Tetragonal CdYPd5AsP from first principles

CdYPd5AsP was modelled from MgYPd5P2 (P4/mmm; itself a constructed crystal) by replacing 50% of the P by As in an ordered pattern, then replacing Mg by Cd.

The geometry is from r2SCAN (VASP, 450 eV cutoff) under symmetry constraints. Values from PBEsol (VASP) and the machine-learned potential MACE-MPA-0 follow a separate relaxation.

Computing times, on virtual CPUs of a shared Intel Xeon server
Method | k-points | One run
r2SCAN (VASP) | 8×8×4 | 3.2 min on 2 CPUs
PBEsol (VASP) | 8×8×4 | 2.5 min on 1 CPU
r2SCAN-L (VASP) | 8×8×4 | 5 min on 1 CPU
MACE-MPA-0 | n/a | under 1 s on 1 CPU
One run is the wall time to compute the 9-atom cell from scratch, at fixed geometry with those k-points, plus any analysis of its bands, orbitals and charges, which differs between methods.

The formation energy's elemental references include orthorhombic P. The density of states is a broadened average over interpolated bands, and can be 20% or more from the value at the Fermi level itself.

{"space_group": "P4mm (No. 99)", "abc_angstrom": [4.177, 4.177, 8.619], "angles": [90, 90, 90], "sites": [["Cd", "1a", 0, 0, 0.5012], ["As", "1b", 0.5, 0.5, 0.1264], ["P", "1b", 0.5, 0.5, 0.8559], ["Y", "1a", 0, 0, 0.9981], ["Pd", "1b", 0.5, 0.5, 0.5036], ["Pd", "2c", 0, 0.5, 0.2768], ["Pd", "2c", 0, 0.5, 0.7306]]}

Property | r2SCAN | PBEsol | MACE-MPA-0
Formation energy (eV/atom) | −0.759 | −0.735 | −0.702
Volume per atom (Å³) | 16.71 | 16.28 | 16.95
Bulk modulus (GPa) | n/a | n/a | 114
Density of states at E_F (states/eV per atom) | 0.25 | 0.28 | n/a

It has no band gap in r2SCAN.

At 0 K, MACE-MPA-0 finds no imaginary vibration in a supercell of 36 atoms.